Relaxed surfaces of Zr6N5 (C2/m)

Miller indices refer to the conventional cell with roughly a = 5.6 Å, b = 9.8 Å, c = 5.6 Å, beta = 109.7°. A slab's termination, or an adsorbate's site, needn't be the most stable one. Unless it was free, the lattice is the bulk crystal's, which may come from another functional.

A (131) slab (20 N and 24 Zr atoms), relaxed in RPBE:
44
Lattice="7.3058 0 0 2.9206 8.7931 0 0 0 22.0697" pbc="T T F"
N 2.926 1.469 7.507
N 5.845 2.948 7.492
N 1.474 4.408 7.518
N 7.3 7.318 7.494
N 2.945 8.776 7.494
Zr 5.143 0.739 7.649
Zr 7.974 2.172 7.694
Zr 3.629 3.52 7.679
Zr 6.672 5.083 7.651
Zr 9.394 6.696 7.673
Zr 5.2 8.184 7.692
N 3.654 3.672 9.846
Zr 1.491 4.405 9.815
N 6.578 5.12 9.829
Zr 2.895 1.488 9.931
N 8.039 2.211 9.862
Zr 5.85 2.988 9.912
N 2.193 6.594 9.851
Zr 7.292 7.267 9.911
N 5.098 8.058 9.859
Zr 2.946 8.776 9.902
Zr 4.36 5.855 9.964
Zr 3.681 3.646 12.138
Zr 5.137 8.072 12.105
N 7.304 0.014 12.241
N 2.922 1.461 12.224
Zr 0.727 2.145 12.158
N 5.843 2.922 12.208
Zr 6.551 5.15 12.167
N 4.399 5.869 12.21
Zr 9.511 6.659 12.158
N 7.304 7.333 12.219
Zr 5.086 0.728 12.255
Zr 7.21 0.05 14.418
Zr 2.947 1.613 14.391
Zr 5.908 2.961 14.376
Zr 8.739 4.394 14.421
Zr 4.297 5.742 14.378
Zr 7.409 7.23 14.397
N 5.102 0.726 14.552
N 0.732 2.186 14.577
N 3.651 3.664 14.563
N 6.553 5.151 14.576
N 2.197 6.608 14.575

A (131) slab with N added as an adsorbate (21 N and 24 Zr atoms), relaxed in RPBE with the first 22 atoms held:
45
Lattice="7.3058 0 0 2.9206 8.7931 0 0 0 22.0697" pbc="T T F"
N 5.845 2.948 6.242
N 7.3 7.318 6.244
N 2.945 8.776 6.244
N 2.926 1.469 6.257
N 1.474 4.408 6.268
Zr 5.143 0.739 6.399
Zr 7.974 2.172 6.444
Zr 3.629 3.52 6.429
Zr 6.672 5.083 6.401
Zr 9.394 6.696 6.423
Zr 5.2 8.184 6.442
N 8.039 2.211 8.612
N 3.654 3.672 8.596
Zr 1.491 4.405 8.565
N 6.578 5.12 8.579
N 2.193 6.594 8.601
N 5.098 8.058 8.609
Zr 2.895 1.488 8.681
Zr 5.85 2.988 8.662
Zr 4.36 5.855 8.714
Zr 7.292 7.267 8.661
Zr 2.946 8.776 8.652
Zr 8.02 2.167 10.906
Zr 3.686 3.646 10.894
Zr 6.557 5.136 10.919
Zr 9.488 6.647 10.894
Zr 5.131 8.071 10.906
N 0.006 0.001 10.989
Zr 5.105 0.743 10.989
N 2.922 1.455 10.977
N 5.844 2.927 10.962
N 4.397 5.876 10.957
N 7.298 7.343 10.972
Zr 0.001 0.001 13.142
Zr 2.917 1.524 13.129
Zr 5.882 2.962 13.126
Zr 4.339 5.834 13.114
Zr 7.308 7.287 13.127
Zr 8.767 4.403 13.166
N 5.11 0.731 13.291
N 0.731 2.2 13.308
N 3.647 3.662 13.32
N 6.561 5.142 13.324
N 9.487 6.609 13.304
N 5.115 8.066 13.273

A (10-1) slab (20 N and 24 Zr atoms), relaxed in RPBE:
44
Lattice="6.5355 0 0 0 9.8071 0 0 0 22.1254" pbc="T T F"
N 1.627 1.636 7.536
N 4.905 1.643 7.514
N 1.631 4.904 7.534
N 1.627 8.171 7.536
N 4.905 8.164 7.514
Zr 3.285 0 7.66
Zr 6.51 0 7.735
Zr 0.06 3.192 7.68
Zr 3.21 3.165 7.699
Zr 0.06 6.615 7.68
Zr 3.21 6.642 7.699
Zr 1.643 4.904 9.816
N 0.002 0 9.889
Zr 4.902 1.668 9.931
N 3.267 3.287 9.877
N 6.528 3.261 9.857
N 3.267 6.521 9.877
N 6.528 6.546 9.857
Zr 4.902 8.139 9.931
Zr 1.613 1.683 9.954
Zr 4.894 4.904 10
Zr 1.613 8.124 9.954
Zr 0.001 0 12.125
N 1.628 1.617 12.249
Zr 3.282 3.22 12.171
Zr 6.529 3.235 12.195
N 4.893 4.904 12.237
Zr 3.282 6.587 12.171
Zr 6.529 6.572 12.195
N 1.628 8.19 12.249
Zr 3.253 0 12.31
N 4.902 1.643 12.268
N 4.902 8.165 12.268
Zr 1.685 1.738 14.426
Zr 4.836 1.712 14.446
Zr 4.921 4.904 14.39
Zr 1.685 8.069 14.426
Zr 4.836 8.096 14.446
Zr 1.61 4.904 14.466
N 3.264 0 14.592
N 3.269 3.268 14.589
N 6.525 3.26 14.611
N 3.269 6.539 14.589
N 6.525 6.547 14.611

A (10-1) slab with N added as an adsorbate (21 N and 24 Zr atoms), relaxed in RPBE with the first 22 atoms held:
45
Lattice="6.5355 0 0 0 9.8071 0 0 0 22.1254" pbc="T T F"
N 1.627 1.636 6.286
N 4.905 1.643 6.264
N 1.631 4.904 6.284
N 1.627 8.171 6.286
N 4.905 8.164 6.264
Zr 3.285 0 6.41
Zr 0.06 3.192 6.43
Zr 3.21 3.165 6.449
Zr 0.06 6.615 6.43
Zr 3.21 6.642 6.449
Zr 6.51 0 6.485
N 0.002 0 8.639
N 3.267 3.287 8.627
N 6.528 3.261 8.607
Zr 1.643 4.904 8.566
N 3.267 6.521 8.627
N 6.528 6.546 8.607
Zr 1.613 1.683 8.704
Zr 4.902 1.668 8.681
Zr 1.613 8.124 8.704
Zr 4.902 8.139 8.681
Zr 4.894 4.904 8.75
Zr 0.017 0 10.925
Zr 3.278 3.242 10.927
Zr 6.528 3.247 10.943
Zr 3.278 6.565 10.927
Zr 6.528 6.56 10.943
Zr 3.258 0 11.03
N 1.631 1.617 10.997
N 4.91 1.637 11.01
N 4.902 4.903 10.989
N 1.631 8.19 10.997
N 4.91 8.171 11.01
Zr 4.899 4.904 13.141
Zr 1.638 1.667 13.155
Zr 4.905 1.65 13.17
Zr 1.642 4.903 13.211
Zr 1.638 8.14 13.155
Zr 4.905 8.157 13.17
N 0.002 0 13.307
N 3.27 0 13.331
N 6.532 3.272 13.34
N 6.532 6.535 13.34
N 3.273 3.268 13.351
N 3.273 6.539 13.351
